Relaxed surfaces of GaZr4N2 (P63/mmc)

Miller indices refer to the conventional cell with roughly a = 3.3 Å, c = 24.2 Å. A slab's termination, or an adsorbate's site, needn't be the most stable one. Unless it was free, the lattice is the bulk crystal's, which may come from another functional.

A (0001) slab (2 Ga, 4 N and 8 Zr atoms), relaxed in PBEsol:
14
Lattice="3.2493 0 0 -1.6246 2.8139 0 0 0 36.6032" pbc="T T F"
Zr 0 1.876 7.544
N 0 0 8.77
Zr 1.625 0.938 10.001
Ga 0 1.876 12.229
Zr 1.625 0.938 14.442
N 0 0 15.69
Zr 0 1.876 16.947
Zr 1.625 0.938 19.656
N 0 0 20.913
Zr 0 1.876 22.161
Ga 1.625 0.938 24.374
Zr 0 1.876 26.603
N 0 0 27.833
Zr 1.625 0.938 29.06

A (10-10) slab (8 Ga, 16 N and 32 Zr atoms, net moment 2.2 μB), relaxed in PBEsol:
56
Lattice="3.2493 0 0 0 24.315 0 0 0 30.0077" pbc="T T F"
Ga 1.625 6.079 7.961
Zr 0 3.808 8.599
Zr 0 8.35 8.599
N 1.625 2.519 9.331
N 1.625 9.638 9.331
Zr 0 1.392 10.361
Ga 0 6.079 10.382
Zr 0 10.766 10.361
Zr 1.625 3.864 11.265
Zr 1.625 8.293 11.265
Zr 1.625 13.57 11.392
Zr 1.625 22.902 11.392
N 0 2.576 12.205
N 0 9.582 12.205
N 0 14.812 12.17
N 0 21.661 12.17
Zr 1.625 1.284 13.136
Ga 1.625 6.079 13.14
Zr 1.625 10.874 13.136
Zr 1.625 15.998 13.169
Zr 1.625 20.475 13.169
Zr 0 3.824 14.037
Zr 0 8.333 14.037
Zr 0 13.506 14.087
Ga 0 18.236 14.107
Zr 0 22.966 14.087
N 1.625 2.612 14.996
N 1.625 9.545 14.996
N 1.625 14.77 15.011
N 1.625 21.703 15.011
Zr 0 1.349 15.921
Ga 0 6.079 15.901
Zr 0 10.809 15.921
Zr 0 15.982 15.971
Zr 0 20.491 15.971
Zr 1.625 3.84 16.838
Zr 1.625 8.317 16.838
Zr 1.625 13.441 16.872
Ga 1.625 18.236 16.867
Zr 1.625 23.031 16.872
N 0 2.654 17.838
N 0 9.503 17.838
N 0 14.733 17.802
N 0 21.739 17.802
Zr 1.625 1.413 18.615
Zr 1.625 10.745 18.615
Zr 1.625 16.022 18.743
Zr 1.625 20.45 18.743
Zr 0 13.549 19.647
Ga 0 18.236 19.625
Zr 0 22.923 19.647
N 1.625 14.677 20.677
N 1.625 21.796 20.677
Zr 0 15.965 21.409
Zr 0 20.507 21.409
Ga 1.625 18.236 22.047

A (10-11) slab (8 Ga, 16 N and 32 Zr atoms, net moment 1.7 μB), relaxed in PBEsol:
56
Lattice="3.2493 0 0 1.6246 24.4772 0 0 0 28.5105" pbc="T T F"
Ga 1.625 5.809 7.862
Zr 3.249 3.491 8.268
Zr 3.249 7.99 8.752
N 1.625 2.13 8.855
Zr 3.249 13.366 9.585
N 1.625 9.14 9.653
Zr 3.249 0.902 9.758
Ga 3.249 5.572 10.288
N 1.625 14.498 10.421
Zr 3.249 22.477 10.522
Zr 3.249 10.29 10.706
Zr 1.625 3.268 10.918
N 1.625 21.165 11.174
Zr 1.625 7.683 11.43
Zr 3.249 15.504 11.577
N 3.249 1.883 11.716
Zr 1.625 12.882 12.144
Zr 3.249 19.885 12.05
Zr 1.625 0.501 12.508
N 3.249 8.875 12.46
Ga 1.625 17.579 12.779
Ga 1.625 5.266 13.032
N 3.249 14.025 13.248
Zr 1.625 22.265 13.217
Zr 1.625 9.997 13.557
Zr 3.249 2.922 13.668
N 3.249 20.917 14.01
Zr 3.249 7.416 14.171
Zr 1.625 15.12 14.34
N 1.625 1.619 14.501
Zr 1.625 19.614 14.842
Zr 3.249 12.54 14.953
Zr 3.249 0.271 15.294
N 1.625 8.512 15.262
Ga 3.249 17.271 15.479
Ga 3.249 4.958 15.731
Zr 3.249 22.035 16.002
N 1.625 13.661 16.051
Zr 3.249 9.654 16.367
Zr 1.625 2.651 16.46
N 1.625 20.653 16.794
Zr 1.625 7.033 16.934
Zr 3.249 14.853 17.08
N 3.249 1.371 17.336
Zr 3.249 19.268 17.592
Zr 1.625 12.246 17.804
Zr 1.625 0.059 17.988
N 3.249 8.038 18.09
Ga 1.625 16.964 18.223
Zr 1.625 21.634 18.752
Zr 1.625 9.17 18.925
N 3.249 13.396 18.858
N 3.249 20.406 19.656
Zr 1.625 14.546 19.759
Zr 1.625 19.045 20.243
Ga 3.249 16.727 20.649

A (10-12) slab (8 Ga, 16 N and 32 Zr atoms, net moment 2.8 μB), relaxed in PBEsol with the first 23 atoms held:
56
Lattice="3.2493 0 0 0 24.9578 0 0 0 28.2065" pbc="T T F"
Zr 1.625 24.798 11.918
Zr 0 21.945 12.22
Zr 0 14.757 12.482
Zr 1.625 12.108 12.832
N 0 8.029 12.85
N 1.625 20.508 12.85
Ga 1.625 4.442 12.983
Zr 0 2.067 13.396
Zr 0 19.084 13.484
Ga 1.625 16.709 13.897
N 1.625 0.643 14.029
Zr 1.625 9.043 14.048
N 0 13.122 14.029
Zr 0 6.394 14.398
Zr 0 24.164 14.659
Zr 1.625 21.31 14.962
Zr 1.625 14.122 15.224
N 1.625 7.394 15.592
Zr 0 11.473 15.573
N 0 19.873 15.592
Ga 0 3.807 15.724
Zr 1.625 1.432 16.137
Zr 1.625 18.45 16.225
Ga 1.625 5.59 7.871
Zr 0 3.251 8.042
N 1.625 1.841 8.482
Zr 0 7.625 9.04
Zr 0 0.516 9.237
Zr 1.625 22.53 9.598
N 1.625 8.638 10.08
N 0 21.138 10.051
Ga 0 5.068 10.271
Zr 0 12.796 10.305
Zr 1.625 2.727 10.668
Zr 1.625 19.767 10.767
N 0 1.281 11.312
Zr 0 9.659 11.26
N 1.625 13.791 11.257
Ga 0 17.347 11.275
Zr 1.625 6.996 11.683
Ga 0 16.068 16.657
N 0 0.038 16.821
Zr 0 8.441 16.783
N 1.625 12.47 16.777
Zr 1.625 5.773 17.117
Zr 1.625 23.597 17.279
Zr 0 20.625 17.671
Zr 0 13.524 17.927
N 0 6.678 18.353
Zr 1.625 10.898 18.418
N 1.625 19.298 18.42
Zr 0 17.881 18.864
Ga 1.625 15.587 19.223
Zr 1.625 7.736 19.29
N 0 11.945 19.601
Zr 1.625 13.014 20.509

A (10-13) slab (8 Ga, 16 N and 32 Zr atoms, net moment 1.5 μB), relaxed in PBEsol:
56
Lattice="3.2493 0 0 1.6246 25.7387 0 0 0 25.1901" pbc="T T F"
Zr 3.249 2.822 7.658
N 1.625 1.358 7.909
Ga 1.625 5.13 7.939
N 3.249 9.076 7.953
Zr 1.625 13.256 8.393
Zr 3.249 15.84 8.393
Zr 1.625 25.711 8.534
Zr 3.249 22.715 8.735
Zr 1.625 9.962 8.834
Zr 3.249 7.322 8.96
N 1.625 21.303 9.129
N 3.249 14.037 9.64
Zr 3.249 19.874 9.719
Ga 1.625 17.507 10.01
Ga 3.249 4.466 10.147
Zr 1.625 2.064 10.156
N 1.625 8.171 10.252
N 3.249 0.531 10.649
Zr 3.249 12.156 10.893
Zr 1.625 14.818 10.962
Zr 3.249 24.767 11.15
Zr 1.625 21.966 11.349
Zr 1.625 6.339 11.617
Zr 3.249 9.023 11.626
N 3.249 20.49 11.854
N 1.625 12.98 12.279
Zr 1.625 19.045 12.422
Ga 1.625 3.586 12.616
Ga 3.249 16.616 12.574
Zr 3.249 1.156 12.768
N 3.249 7.222 12.911
N 3.249 25.45 13.336
Zr 1.625 11.178 13.564
Zr 3.249 13.862 13.573
Zr 1.625 23.974 13.841
Zr 3.249 21.173 14.041
Zr 3.249 5.384 14.228
Zr 1.625 8.045 14.297
N 1.625 19.67 14.541
N 3.249 12.03 14.938
Ga 1.625 15.735 15.043
Zr 3.249 18.137 15.034
Ga 3.249 2.694 15.18
Zr 1.625 0.327 15.472
N 1.625 6.164 15.55
N 1.625 24.637 16.061
Zr 1.625 12.88 16.23
Zr 3.249 10.239 16.356
Zr 3.249 23.225 16.455
Zr 1.625 20.229 16.656
Zr 1.625 4.362 16.797
Zr 3.249 6.945 16.797
N 1.625 11.125 17.238
Ga 3.249 15.071 17.252
N 3.249 18.843 17.281
Zr 1.625 17.379 17.533
